Relaxed structures from a DFT study of an adlayer of NH on Al/Rh-terminated RhAl(110)

They can include metastable forms and reference structures, such as a clean host or a free molecule. Learned potentials proposed many of the starting structures, and made any amorphous part.

A slab (Al32HNRh32), relaxed in rev-vdW-DF2 with the first 32 atoms held:
66
Lattice="10.3569 0 0 -3.4523 9.7646 0 0 0 22.5" pbc="T T F"
Rh 0.863 1.221 6
Al 3.452 1.221 6
Rh 6.042 1.221 6
Al 8.631 1.221 6
Al 0 3.662 6
Rh 2.589 3.662 6
Al 5.178 3.662 6
Rh 7.768 3.662 6
Rh -0.863 6.103 6
Al 1.726 6.103 6
Rh 4.315 6.103 6
Al 6.905 6.103 6
Al -1.726 8.544 6
Rh 0.863 8.544 6
Al 3.452 8.544 6
Rh 6.042 8.544 6
Al 0 0 8.114
Rh 2.589 0 8.114
Al 5.178 0 8.114
Rh 7.768 0 8.114
Rh -0.863 2.441 8.114
Al 1.726 2.441 8.114
Rh 4.315 2.441 8.114
Al 6.905 2.441 8.114
Al -1.726 4.882 8.114
Rh 0.863 4.882 8.114
Al 3.452 4.882 8.114
Rh 6.042 4.882 8.114
Rh -2.589 7.324 8.114
Al 0 7.324 8.114
Rh 2.589 7.324 8.114
Al 5.179 7.324 8.114
Rh 0.863 1.203 10.186
Al 3.467 1.21 10.242
Rh 6.058 1.217 10.183
Al 0.013 3.653 10.239
Rh 2.606 3.668 10.186
Al 5.189 3.66 10.224
Rh 7.788 3.674 10.224
Rh -0.868 6.079 10.224
Rh 4.302 6.114 10.18
Al 6.892 6.113 10.245
Al -1.722 8.536 10.224
Rh 0.873 8.529 10.182
Rh 6.026 8.553 10.181
Al 8.643 1.234 10.259
Al 1.716 6.087 10.259
Al 3.452 8.545 10.251
Rh 4.367 2.426 12.241
Rh 5.981 4.878 12.233
Rh -2.605 7.382 12.232
Rh -0.832 9.72 12.242
Rh 7.787 0.021 12.259
Rh -0.702 2.439 12.312
Rh 0.917 4.732 12.312
Rh 2.576 7.299 12.259
Al 1.85 2.352 12.406
Al 6.953 2.461 12.42
Al -0.002 7.27 12.42
Al 5.177 7.326 12.406
Al 1.742 9.753 12.409
Al 0.019 0.022 12.468
Al 3.437 4.858 12.467
Al 8.428 5.027 12.572
N -0.686 4.146 13.575
H -0.51 4.022 14.571

A slab (Al32H4N4Rh32), relaxed in rev-vdW-DF2 with the first 32 atoms held:
72
Lattice="10.3569 0 0 -3.4523 9.7646 0 0 0 22.5" pbc="T T F"
Rh 0.863 1.221 6
Al 3.452 1.221 6
Rh 6.042 1.221 6
Al 8.631 1.221 6
Al 0 3.662 6
Rh 2.589 3.662 6
Al 5.178 3.662 6
Rh 7.768 3.662 6
Rh -0.863 6.103 6
Al 1.726 6.103 6
Rh 4.315 6.103 6
Al 6.905 6.103 6
Al -1.726 8.544 6
Rh 0.863 8.544 6
Al 3.452 8.544 6
Rh 6.042 8.544 6
Al 0 0 8.114
Rh 2.589 0 8.114
Al 5.178 0 8.114
Rh 7.768 0 8.114
Rh -0.863 2.441 8.114
Al 1.726 2.441 8.114
Rh 4.315 2.441 8.114
Al 6.905 2.441 8.114
Al -1.726 4.882 8.114
Rh 0.863 4.882 8.114
Al 3.452 4.882 8.114
Rh 6.042 4.882 8.114
Rh -2.589 7.324 8.114
Al 0 7.324 8.114
Rh 2.589 7.324 8.114
Al 5.179 7.324 8.114
Rh 0.86 1.223 10.233
Al 3.439 1.229 10.237
Rh 6.038 1.223 10.168
Al 8.643 1.211 10.236
Al 0.014 3.653 10.236
Rh 2.593 3.659 10.233
Al 5.166 3.672 10.237
Rh 7.771 3.659 10.168
Rh -0.867 6.105 10.168
Al 1.738 6.093 10.236
Rh 4.312 6.105 10.232
Al 6.891 6.111 10.237
Rh 0.866 8.542 10.168
Al 3.466 8.536 10.236
Rh 6.045 8.542 10.233
Al -1.739 8.554 10.237
Rh 7.685 0.059 12.209
Rh 4.419 2.368 12.227
Rh 9.391 2.514 12.227
Rh 6.125 4.824 12.21
Rh 0.78 4.941 12.209
Rh -2.486 7.25 12.227
Rh 2.486 7.396 12.227
Rh -0.78 9.706 12.21
Al 5.178 0 12.404
Al 6.905 2.441 12.404
Al -1.726 4.882 12.404
Al 0 7.324 12.404
Al 0 0 12.552
Al 1.726 2.441 12.552
Al 3.452 4.882 12.552
Al 5.179 7.324 12.552
N 0.479 1.492 13.568
N 2.974 3.39 13.568
N 3.931 6.374 13.567
N 6.426 8.272 13.568
H 0.333 1.596 14.576
H 3.121 3.287 14.576
H 3.786 6.477 14.576
H 6.572 8.168 14.576

A slab (Al32H4N4Rh32), relaxed in rev-vdW-DF2 with the first 32 atoms held:
72
Lattice="10.3569 0 0 -3.4523 9.7646 0 0 0 22.5" pbc="T T F"
Rh 0.863 1.221 6
Al 3.452 1.221 6
Rh 6.042 1.221 6
Al 8.631 1.221 6
Al 0 3.662 6
Rh 2.589 3.662 6
Al 5.178 3.662 6
Rh 7.768 3.662 6
Rh -0.863 6.103 6
Al 1.726 6.103 6
Rh 4.315 6.103 6
Al 6.905 6.103 6
Al -1.726 8.544 6
Rh 0.863 8.544 6
Al 3.452 8.544 6
Rh 6.042 8.544 6
Al 0 0 8.114
Rh 2.589 0 8.114
Al 5.178 0 8.114
Rh 7.768 0 8.114
Rh -0.863 2.441 8.114
Al 1.726 2.441 8.114
Rh 4.315 2.441 8.114
Al 6.905 2.441 8.114
Al -1.726 4.882 8.114
Rh 0.863 4.882 8.114
Al 3.452 4.882 8.114
Rh 6.042 4.882 8.114
Rh -2.589 7.324 8.114
Al 0 7.324 8.114
Rh 2.589 7.324 8.114
Al 5.179 7.324 8.114
Rh 0.866 1.219 10.168
Al 3.466 1.212 10.236
Rh 6.045 1.218 10.233
Al 8.618 1.23 10.237
Al -0.014 3.67 10.237
Rh 2.586 3.664 10.168
Al 5.191 3.651 10.237
Rh 7.764 3.664 10.231
Rh -0.859 6.101 10.232
Al 1.714 6.113 10.237
Rh 4.319 6.1 10.168
Al 6.919 6.094 10.237
Al -1.714 8.534 10.236
Rh 0.859 8.547 10.234
Rh 6.038 8.546 10.168
Al 3.439 8.552 10.237
Rh 2.486 0.073 12.227
Rh -0.781 2.383 12.21
Rh 4.232 2.499 12.209
Rh 0.966 4.81 12.227
Rh 5.94 4.954 12.227
Rh 2.673 7.264 12.21
Rh 7.686 7.382 12.209
Rh 4.419 9.691 12.227
Al 0 0 12.404
Al 1.726 2.442 12.404
Al 3.453 4.882 12.404
Al 5.18 7.322 12.404
Al 5.178 0 12.554
Al 6.902 2.439 12.552
Al -1.725 4.884 12.551
Al 0.001 7.325 12.553
N 6.429 0.946 13.569
N 7.387 3.93 13.566
N -0.478 5.832 13.567
N 0.477 8.818 13.569
H 6.577 0.841 14.577
H 7.243 4.033 14.574
H -0.332 5.728 14.576
H 0.329 8.922 14.577

A slab (Al32H4N4Rh32), relaxed in rev-vdW-DF2 with the first 32 atoms held:
72
Lattice="10.3569 0 0 -3.4523 9.7646 0 0 0 22.5" pbc="T T F"
Rh 0.863 1.221 6
Al 3.452 1.221 6
Rh 6.042 1.221 6
Al 8.631 1.221 6
Al 0 3.662 6
Rh 2.589 3.662 6
Al 5.178 3.662 6
Rh 7.768 3.662 6
Rh -0.863 6.103 6
Al 1.726 6.103 6
Rh 4.315 6.103 6
Al 6.905 6.103 6
Al -1.726 8.544 6
Rh 0.863 8.544 6
Al 3.452 8.544 6
Rh 6.042 8.544 6
Al 0 0 8.114
Rh 2.589 0 8.114
Al 5.178 0 8.114
Rh 7.768 0 8.114
Rh -0.863 2.441 8.114
Al 1.726 2.441 8.114
Rh 4.315 2.441 8.114
Al 6.905 2.441 8.114
Al -1.726 4.882 8.114
Rh 0.863 4.882 8.114
Al 3.452 4.882 8.114
Rh 6.042 4.882 8.114
Rh -2.589 7.324 8.114
Al 0 7.324 8.114
Rh 2.589 7.324 8.114
Al 5.179 7.324 8.114
Rh 0.857 1.225 10.173
Al 3.451 1.22 10.22
Rh 6.044 1.219 10.211
Al 8.63 1.221 10.22
Al -0.011 3.66 10.249
Rh 2.571 3.675 10.208
Al 5.178 3.663 10.22
Rh 7.773 3.661 10.224
Rh -0.845 6.09 10.212
Al 1.724 6.114 10.249
Rh 4.309 6.108 10.173
Al 6.925 6.094 10.234
Al -1.711 8.528 10.234
Rh 0.865 8.539 10.224
Al 3.452 8.544 10.22
Rh 6.058 8.533 10.189
Rh 2.521 0.069 12.199
Rh -0.792 2.338 12.223
Rh 4.378 2.397 12.217
Rh 0.863 4.882 12.229
Rh 5.954 4.923 12.199
Rh 2.711 7.291 12.223
Rh 7.722 7.356 12.242
Rh 4.331 9.754 12.203
Al 5.205 7.335 12.404
Al 6.902 9.736 12.404
Al 5.194 0.046 12.491
Al 1.709 2.406 12.458
Al 6.866 2.411 12.491
Al 8.554 4.793 12.538
Al 3.48 4.91 12.458
Al 0.058 7.426 12.538
N 2.425 3.778 13.53
N -1.018 6.212 13.473
N 8.089 3.299 13.592
N 1.312 8.362 13.592
H 2.318 3.853 14.547
H -1.059 6.242 14.498
H 8.23 3.162 14.597
H 1.489 8.275 14.597

A slab (Al32H6N6Rh32), relaxed in rev-vdW-DF2 with the first 32 atoms held:
76
Lattice="10.3569 0 0 -3.4523 9.7646 0 0 0 22.5" pbc="T T F"
Rh 0.863 1.221 6
Al 3.452 1.221 6
Rh 6.042 1.221 6
Al 8.631 1.221 6
Al 0 3.662 6
Rh 2.589 3.662 6
Al 5.178 3.662 6
Rh 7.768 3.662 6
Rh -0.863 6.103 6
Al 1.726 6.103 6
Rh 4.315 6.103 6
Al 6.905 6.103 6
Al -1.726 8.544 6
Rh 0.863 8.544 6
Al 3.452 8.544 6
Rh 6.042 8.544 6
Al 0 0 8.114
Rh 2.589 0 8.114
Al 5.178 0 8.114
Rh 7.768 0 8.114
Rh -0.863 2.441 8.114
Al 1.726 2.441 8.114
Rh 4.315 2.441 8.114
Al 6.905 2.441 8.114
Al -1.726 4.882 8.114
Rh 0.863 4.882 8.114
Al 3.452 4.882 8.114
Rh 6.042 4.882 8.114
Rh -2.589 7.324 8.114
Al 0 7.324 8.114
Rh 2.589 7.324 8.114
Al 5.179 7.324 8.114
Rh 0.872 1.215 10.179
Al 3.468 1.226 10.221
Rh 6.069 1.203 10.245
Al 8.637 1.23 10.24
Al 5.2 3.649 10.211
Al -0.002 3.671 10.223
Rh 2.585 3.668 10.164
Rh 7.788 3.653 10.242
Rh -0.881 6.11 10.243
Al 1.708 6.114 10.211
Rh 4.323 6.094 10.164
Al 6.91 6.093 10.222
Al -1.732 8.533 10.239
Al 3.438 8.537 10.221
Rh 6.033 8.549 10.179
Rh 0.837 8.56 10.248
Rh 2.558 0.045 12.204
Rh -0.803 2.442 12.214
Rh 4.267 2.503 12.184
Rh 0.956 4.836 12.202
Rh 5.954 4.927 12.202
Rh 2.64 7.259 12.183
Rh 7.711 7.32 12.213
Rh 4.344 9.719 12.205
Al 1.814 2.533 12.41
Al 3.455 4.881 12.391
Al 5.093 7.23 12.411
Al 6.903 9.763 12.414
Al 6.925 2.442 12.555
Al -1.722 4.883 12.567
Al -0.015 7.322 12.561
Al 1.724 9.759 12.556
N 0.8 1.358 13.448
N 6.114 8.399 13.451
N 6.389 0.976 13.577
N 7.371 3.945 13.573
N -0.455 5.816 13.576
N 0.503 8.795 13.583
H 0.746 1.385 14.471
H 6.171 8.368 14.473
H 6.569 0.839 14.576
H 7.207 4.045 14.579
H -0.288 5.714 14.581
H 0.317 8.938 14.58

A slab (Al32H6N6Rh32), relaxed in rev-vdW-DF2 with the first 32 atoms held:
76
Lattice="10.3569 0 0 -3.4523 9.7646 0 0 0 22.5" pbc="T T F"
Rh 0.863 1.221 6
Al 3.452 1.221 6
Rh 6.042 1.221 6
Al 8.631 1.221 6
Al 0 3.662 6
Rh 2.589 3.662 6
Al 5.178 3.662 6
Rh 7.768 3.662 6
Rh -0.863 6.103 6
Al 1.726 6.103 6
Rh 4.315 6.103 6
Al 6.905 6.103 6
Al -1.726 8.544 6
Rh 0.863 8.544 6
Al 3.452 8.544 6
Rh 6.042 8.544 6
Al 0 0 8.114
Rh 2.589 0 8.114
Al 5.178 0 8.114
Rh 7.768 0 8.114
Rh -0.863 2.441 8.114
Al 1.726 2.441 8.114
Rh 4.315 2.441 8.114
Al 6.905 2.441 8.114
Al -1.726 4.882 8.114
Rh 0.863 4.882 8.114
Al 3.452 4.882 8.114
Rh 6.042 4.882 8.114
Rh -2.589 7.324 8.114
Al 0 7.324 8.114
Rh 2.589 7.324 8.114
Al 5.179 7.324 8.114
Rh 0.887 1.191 10.23
Al 3.452 1.221 10.246
Al 8.631 1.22 10.203
Rh 6.018 1.25 10.23
Al 0.01 3.637 10.216
Rh 2.589 3.662 10.196
Al 5.168 3.686 10.216
Rh 7.767 3.662 10.179
Rh -0.84 6.073 10.229
Al 1.726 6.103 10.245
Rh 4.292 6.133 10.23
Al 6.905 6.103 10.203
Al -1.716 8.52 10.216
Rh 0.863 8.544 10.195
Rh 6.042 8.544 10.18
Al 3.442 8.569 10.216
Rh 4.296 2.516 12.204
Rh 9.412 2.458 12.183
Rh 0.882 4.808 12.204
Rh 6.124 4.865 12.183
Rh 7.686 7.34 12.184
Rh 2.571 7.398 12.204
Rh -0.843 9.69 12.204
Rh 4.398 9.748 12.184
Al 5.239 0.11 12.486
Al 1.665 2.331 12.487
Al 6.942 2.49 12.48
Al 8.593 4.833 12.478
Al 3.512 4.992 12.485
Al -0.059 7.215 12.484
Al 5.217 7.372 12.48
Al 6.868 9.716 12.482
N 2.587 3.663 13.423
N 0.864 8.544 13.424
N 1.096 0.919 13.591
N 5.812 1.52 13.59
N -0.639 5.808 13.588
N 4.088 6.401 13.589
H 2.586 3.664 14.449
H 0.864 8.543 14.449
H 1.254 0.805 14.596
H 5.655 1.632 14.595
H -0.485 5.697 14.594
H 3.93 6.514 14.594

A slab (Al32H6N6Rh32), relaxed in rev-vdW-DF2 with the first 32 atoms held:
76
Lattice="10.3569 0 0 -3.4523 9.7646 0 0 0 22.5" pbc="T T F"
Rh 0.863 1.221 6
Al 3.452 1.221 6
Rh 6.042 1.221 6
Al 8.631 1.221 6
Al 0 3.662 6
Rh 2.589 3.662 6
Al 5.178 3.662 6
Rh 7.768 3.662 6
Rh -0.863 6.103 6
Al 1.726 6.103 6
Rh 4.315 6.103 6
Al 6.905 6.103 6
Al -1.726 8.544 6
Rh 0.863 8.544 6
Al 3.452 8.544 6
Rh 6.042 8.544 6
Al 0 0 8.114
Rh 2.589 0 8.114
Al 5.178 0 8.114
Rh 7.768 0 8.114
Rh -0.863 2.441 8.114
Al 1.726 2.441 8.114
Rh 4.315 2.441 8.114
Al 6.905 2.441 8.114
Al -1.726 4.882 8.114
Rh 0.863 4.882 8.114
Al 3.452 4.882 8.114
Rh 6.042 4.882 8.114
Rh -2.589 7.324 8.114
Al 0 7.324 8.114
Rh 2.589 7.324 8.114
Al 5.179 7.324 8.114
Rh 0.863 8.547 10.146
Al 3.441 1.219 10.244
Rh 6.003 1.242 10.204
Al 8.632 1.208 10.22
Al 0.013 3.641 10.218
Rh 2.598 3.652 10.178
Al 5.176 3.68 10.236
Rh 7.766 3.659 10.164
Rh -0.835 6.089 10.177
Al 1.748 6.098 10.232
Rh 4.303 6.12 10.249
Al 6.905 6.111 10.223
Al -1.731 8.537 10.225
Al 3.468 8.552 10.246
Rh 0.88 1.2 10.253
Rh 6.04 8.544 10.252
Rh 7.767 0.031 12.211
Rh 4.256 2.494 12.221
Rh 9.389 2.501 12.192
Rh 6.147 4.84 12.203
Rh 0.846 4.883 12.207
Rh -2.466 7.242 12.206
Rh 2.535 7.379 12.214
Rh -0.813 9.692 12.216
Al 5.201 0.111 12.449
Al 6.912 2.536 12.432
Al -1.701 4.865 12.371
Al -0.041 7.163 12.428
Al 1.665 2.31 12.511
Al 3.492 5.035 12.518
Al 6.896 9.745 12.612
Al 5.169 7.401 12.704
N 2.575 3.672 13.399
N 0.809 8.532 13.383
N 6.293 1.174 13.538
N 0.389 1.505 13.601
N 4.774 5.817 13.608
N 6.577 8.222 13.625
H 2.604 3.657 14.425
H 0.793 8.561 14.408
H 6.401 1.094 14.552
H 0.211 1.657 14.597
H 4.965 5.632 14.597
H 6.809 8.088 14.613

A slab (Al32H6N6Rh32), relaxed in rev-vdW-DF2 with the first 32 atoms held:
76
Lattice="10.3569 0 0 -3.4523 9.7646 0 0 0 22.5" pbc="T T F"
Rh 0.863 1.221 6
Al 3.452 1.221 6
Rh 6.042 1.221 6
Al 8.631 1.221 6
Al 0 3.662 6
Rh 2.589 3.662 6
Al 5.178 3.662 6
Rh 7.768 3.662 6
Rh -0.863 6.103 6
Al 1.726 6.103 6
Rh 4.315 6.103 6
Al 6.905 6.103 6
Al -1.726 8.544 6
Rh 0.863 8.544 6
Al 3.452 8.544 6
Rh 6.042 8.544 6
Al 0 0 8.114
Rh 2.589 0 8.114
Al 5.178 0 8.114
Rh 7.768 0 8.114
Rh -0.863 2.441 8.114
Al 1.726 2.441 8.114
Rh 4.315 2.441 8.114
Al 6.905 2.441 8.114
Al -1.726 4.882 8.114
Rh 0.863 4.882 8.114
Al 3.452 4.882 8.114
Rh 6.042 4.882 8.114
Rh -2.589 7.324 8.114
Al 0 7.324 8.114
Rh 2.589 7.324 8.114
Al 5.179 7.324 8.114
Rh 0.841 1.236 10.24
Al 3.445 1.223 10.219
Rh 6.043 1.218 10.243
Al 8.625 1.219 10.248
Al 5.181 3.648 10.226
Al 0 3.668 10.248
Rh 2.589 3.659 10.196
Rh 7.77 3.66 10.165
Rh -0.86 6.103 10.243
Al 1.722 6.096 10.21
Rh 4.33 6.092 10.181
Al 6.918 6.105 10.226
Al -1.731 8.549 10.22
Rh 0.869 8.54 10.171
Rh 6.044 8.545 10.195
Al 3.457 8.55 10.21
Rh 4.275 2.447 12.205
Rh 9.432 2.484 12.225
Rh 0.926 4.884 12.234
Rh 6.024 4.894 12.19
Rh 2.604 7.313 12.179
Rh 7.748 7.359 12.205
Rh -0.773 9.701 12.175
Rh 4.335 9.705 12.234
Al 3.553 4.955 12.413
Al 5.143 7.203 12.413
Al 0.014 0.067 12.515
Al 6.839 2.341 12.484
Al 1.667 2.406 12.515
Al -1.654 4.977 12.483
Al 0.082 7.374 12.46
Al 1.706 9.67 12.46
N 7.799 3.639 13.422
N 2.562 3.775 13.452
N 5.926 8.531 13.451
N 1.275 0.93 13.585
N 5.706 1.3 13.559
N -1.047 6.391 13.559
H 7.856 3.599 14.446
H 2.54 3.807 14.477
H 5.889 8.541 14.476
H 1.445 0.809 14.587
H 5.576 1.387 14.571
H -1.171 6.483 14.571

A slab (Al32H8N8Rh32), relaxed in rev-vdW-DF2 with the first 32 atoms held:
80
Lattice="10.3569 0 0 -3.4523 9.7646 0 0 0 22.5" pbc="T T F"
Rh 0.863 1.221 6
Al 3.452 1.221 6
Rh 6.042 1.221 6
Al 8.631 1.221 6
Al 0 3.662 6
Rh 2.589 3.662 6
Al 5.178 3.662 6
Rh 7.768 3.662 6
Rh -0.863 6.103 6
Al 1.726 6.103 6
Rh 4.315 6.103 6
Al 6.905 6.103 6
Al -1.726 8.544 6
Rh 0.863 8.544 6
Al 3.452 8.544 6
Rh 6.042 8.544 6
Al 0 0 8.114
Rh 2.589 0 8.114
Al 5.178 0 8.114
Rh 7.768 0 8.114
Rh -0.863 2.441 8.114
Al 1.726 2.441 8.114
Rh 4.315 2.441 8.114
Al 6.905 2.441 8.114
Al -1.726 4.882 8.114
Rh 0.863 4.882 8.114
Al 3.452 4.882 8.114
Rh 6.042 4.882 8.114
Rh -2.589 7.324 8.114
Al 0 7.324 8.114
Rh 2.589 7.324 8.114
Al 5.179 7.324 8.114
Al 3.452 1.22 10.226
Al 8.631 1.221 10.213
Al 0 3.662 10.213
Rh 2.588 3.663 10.171
Al 5.179 3.661 10.226
Rh 7.769 3.661 10.17
Rh -0.863 6.103 10.25
Al 1.726 6.103 10.213
Al 6.905 6.103 10.226
Al -1.726 8.544 10.226
Rh 0.864 8.543 10.17
Al 3.452 8.544 10.213
Rh 6.04 8.545 10.17
Rh 0.862 1.221 10.251
Rh 6.042 1.22 10.25
Rh 4.315 6.103 10.25
Rh 4.276 2.469 12.213
Rh 9.429 2.488 12.171
Rh 0.928 4.837 12.172
Rh 6.082 4.853 12.213
Rh 2.525 7.369 12.172
Rh 7.727 7.353 12.213
Rh -0.823 9.737 12.213
Rh 4.381 9.718 12.171
Al 0.064 0.075 12.484
Al 5.227 0.084 12.484
Al 1.678 2.357 12.485
Al 6.84 2.366 12.483
Al -1.678 4.968 12.483
Al 3.516 4.955 12.484
Al 5.13 7.238 12.483
Al -0.064 7.251 12.483
N 2.724 3.567 13.428
N 7.638 3.753 13.426
N 6.172 8.452 13.426
N 0.73 8.638 13.428
N 6.47 0.918 13.588
N 0.435 1.524 13.588
N -0.437 5.802 13.587
N 3.889 6.404 13.587
H 7.596 3.782 14.449
H 6.214 8.422 14.45
H 2.767 3.536 14.451
H 0.687 8.668 14.451
H 6.671 0.776 14.579
H 0.234 1.666 14.579
H -0.235 5.661 14.578
H 3.688 6.546 14.579

A slab (Al32H8N8Rh32), relaxed in rev-vdW-DF2 with the first 32 atoms held:
80
Lattice="10.3569 0 0 -3.4523 9.7646 0 0 0 22.5" pbc="T T F"
Rh 0.863 1.221 6
Al 3.452 1.221 6
Rh 6.042 1.221 6
Al 8.631 1.221 6
Al 0 3.662 6
Rh 2.589 3.662 6
Al 5.178 3.662 6
Rh 7.768 3.662 6
Rh -0.863 6.103 6
Al 1.726 6.103 6
Rh 4.315 6.103 6
Al 6.905 6.103 6
Al -1.726 8.544 6
Rh 0.863 8.544 6
Al 3.452 8.544 6
Rh 6.042 8.544 6
Al 0 0 8.114
Rh 2.589 0 8.114
Al 5.178 0 8.114
Rh 7.768 0 8.114
Rh -0.863 2.441 8.114
Al 1.726 2.441 8.114
Rh 4.315 2.441 8.114
Al 6.905 2.441 8.114
Al -1.726 4.882 8.114
Rh 0.863 4.882 8.114
Al 3.452 4.882 8.114
Rh 6.042 4.882 8.114
Rh -2.589 7.324 8.114
Al 0 7.324 8.114
Rh 2.589 7.324 8.114
Al 5.179 7.324 8.114
Rh 0.862 1.221 10.211
Al 3.452 1.22 10.217
Rh 6.042 1.22 10.211
Al 8.631 1.22 10.219
Al 0 3.662 10.219
Rh 2.589 3.662 10.205
Al 5.178 3.661 10.218
Rh 7.767 3.662 10.204
Rh -0.863 6.103 10.211
Al 1.726 6.103 10.219
Rh 4.316 6.102 10.211
Al 6.905 6.103 10.218
Al -1.726 8.544 10.218
Rh 0.864 8.544 10.205
Al 3.453 8.544 10.219
Rh 6.042 8.544 10.204
Rh 7.761 0.004 12.189
Rh -0.857 2.437 12.19
Rh 4.298 2.452 12.186
Rh 0.855 4.888 12.189
Rh 6.058 4.87 12.186
Rh 2.598 7.317 12.189
Rh 7.752 7.336 12.186
Rh -0.846 9.753 12.186
Al 0.004 0.009 12.478
Al 5.184 0.005 12.48
Al 1.72 2.436 12.479
Al 6.899 2.432 12.477
Al -1.721 4.89 12.476
Al 3.456 4.888 12.478
Al -0.003 7.319 12.479
Al 5.174 7.316 12.477
N 1.19 0.99 13.524
N 5.713 1.451 13.525
N 8.065 3.451 13.51
N 2.285 3.877 13.513
N 4.64 5.873 13.524
N -1.187 6.333 13.523
N 1.17 8.327 13.515
N 5.742 8.756 13.511
H 1.345 0.88 14.53
H 5.558 1.562 14.531
H 8.203 3.354 14.52
H 2.143 3.977 14.522
H 4.793 5.765 14.53
H -1.34 6.441 14.529
H 1.313 8.226 14.523
H 5.602 8.854 14.521

A slab (Al32H8N8Rh32), relaxed in rev-vdW-DF2 with the first 32 atoms held:
80
Lattice="10.3569 0 0 -3.4523 9.7646 0 0 0 22.5" pbc="T T F"
Rh 0.863 1.221 6
Al 3.452 1.221 6
Rh 6.042 1.221 6
Al 8.631 1.221 6
Al 0 3.662 6
Rh 2.589 3.662 6
Al 5.178 3.662 6
Rh 7.768 3.662 6
Rh -0.863 6.103 6
Al 1.726 6.103 6
Rh 4.315 6.103 6
Al 6.905 6.103 6
Al -1.726 8.544 6
Rh 0.863 8.544 6
Al 3.452 8.544 6
Rh 6.042 8.544 6
Al 0 0 8.114
Rh 2.589 0 8.114
Al 5.178 0 8.114
Rh 7.768 0 8.114
Rh -0.863 2.441 8.114
Al 1.726 2.441 8.114
Rh 4.315 2.441 8.114
Al 6.905 2.441 8.114
Al -1.726 4.882 8.114
Rh 0.863 4.882 8.114
Al 3.452 4.882 8.114
Rh 6.042 4.882 8.114
Rh -2.589 7.324 8.114
Al 0 7.324 8.114
Rh 2.589 7.324 8.114
Al 5.179 7.324 8.114
Rh 0.869 1.232 10.244
Al 3.46 1.229 10.212
Rh 6.069 1.2 10.223
Al 8.642 1.223 10.228
Al -0.005 3.672 10.219
Rh 2.588 3.663 10.208
Al 5.173 3.651 10.212
Rh 7.761 3.66 10.178
Rh -0.89 6.123 10.233
Al 1.716 6.104 10.218
Rh 4.309 6.092 10.245
Al 6.891 6.097 10.215
Al 3.454 8.532 10.228
Rh 6.04 8.546 10.163
Al -1.724 8.56 10.215
Rh 0.862 8.551 10.18
Rh 4.297 2.453 12.173
Rh 9.472 2.484 12.207
Rh 6.075 4.828 12.179
Rh 0.829 4.908 12.187
Rh 2.546 7.327 12.206
Rh 7.678 7.388 12.162
Rh 4.378 9.719 12.211
Rh -0.804 9.754 12.18
Al 5.246 0.025 12.459
Al 0.055 0.116 12.467
Al 6.901 2.364 12.457
Al 1.731 2.451 12.543
Al 3.449 4.874 12.544
Al -1.708 4.98 12.489
Al 5.089 7.229 12.468
Al -0.084 7.279 12.492
N 7.932 3.557 13.442
N 1.031 8.414 13.449
N 5.967 8.597 13.387
N 5.685 1.471 13.541
N 1.276 0.973 13.579
N 2.199 3.939 13.558
N 4.692 5.793 13.581
N -1.323 6.43 13.592
H 5.952 8.607 14.413
H 5.496 1.604 14.537
H 7.988 3.504 14.464
H 1.107 8.373 14.47
H 1.461 0.829 14.574
H 2.008 4.074 14.555
H 4.891 5.665 14.576
H -1.519 6.569 14.585

A slab (Al32H8N8Rh32), relaxed in rev-vdW-DF2 with the first 32 atoms held:
80
Lattice="10.3569 0 0 -3.4523 9.7646 0 0 0 22.5" pbc="T T F"
Rh 0.863 1.221 6
Al 3.452 1.221 6
Rh 6.042 1.221 6
Al 8.631 1.221 6
Al 0 3.662 6
Rh 2.589 3.662 6
Al 5.178 3.662 6
Rh 7.768 3.662 6
Rh -0.863 6.103 6
Al 1.726 6.103 6
Rh 4.315 6.103 6
Al 6.905 6.103 6
Al -1.726 8.544 6
Rh 0.863 8.544 6
Al 3.452 8.544 6
Rh 6.042 8.544 6
Al 0 0 8.114
Rh 2.589 0 8.114
Al 5.178 0 8.114
Rh 7.768 0 8.114
Rh -0.863 2.441 8.114
Al 1.726 2.441 8.114
Rh 4.315 2.441 8.114
Al 6.905 2.441 8.114
Al -1.726 4.882 8.114
Rh 0.863 4.882 8.114
Al 3.452 4.882 8.114
Rh 6.042 4.882 8.114
Rh -2.589 7.324 8.114
Al 0 7.324 8.114
Rh 2.589 7.324 8.114
Al 5.179 7.324 8.114
Al 3.468 1.216 10.219
Al 8.646 1.216 10.219
Al 0.009 3.649 10.219
Al 5.188 3.649 10.219
Rh 2.584 3.665 10.161
Rh 7.763 3.665 10.161
Al 1.742 6.099 10.219
Al 6.92 6.099 10.219
Al -1.717 8.531 10.219
Rh 0.858 8.548 10.16
Al 3.461 8.531 10.219
Rh 6.037 8.547 10.161
Rh 0.876 1.211 10.262
Rh 6.055 1.211 10.263
Rh -0.85 6.093 10.262
Rh 4.329 6.094 10.263
Rh 4.249 2.488 12.187
Rh 9.427 2.488 12.187
Rh 0.933 4.833 12.192
Rh 6.112 4.833 12.192
Rh 2.523 7.37 12.187
Rh 7.702 7.37 12.187
Rh -0.794 9.715 12.192
Rh 4.386 9.715 12.193
Al 0.043 0.128 12.495
Al 5.221 0.128 12.495
Al 1.62 2.358 12.494
Al 6.798 2.358 12.496
Al -1.683 5.01 12.495
Al 3.496 5.011 12.496
Al -0.106 7.241 12.494
Al 5.072 7.24 12.497
N 2.617 3.642 13.382
N 7.795 3.643 13.384
N 0.888 8.526 13.383
N 6.07 8.524 13.383
N 1.276 0.929 13.626
N 6.455 0.928 13.626
N -0.449 5.811 13.625
N 4.731 5.809 13.627
H 2.634 3.629 14.407
H 7.812 3.631 14.409
H 0.904 8.514 14.408
H 6.088 8.513 14.409
H 1.47 0.792 14.619
H 6.65 0.789 14.619
H -0.253 5.673 14.618
H 4.927 5.67 14.62
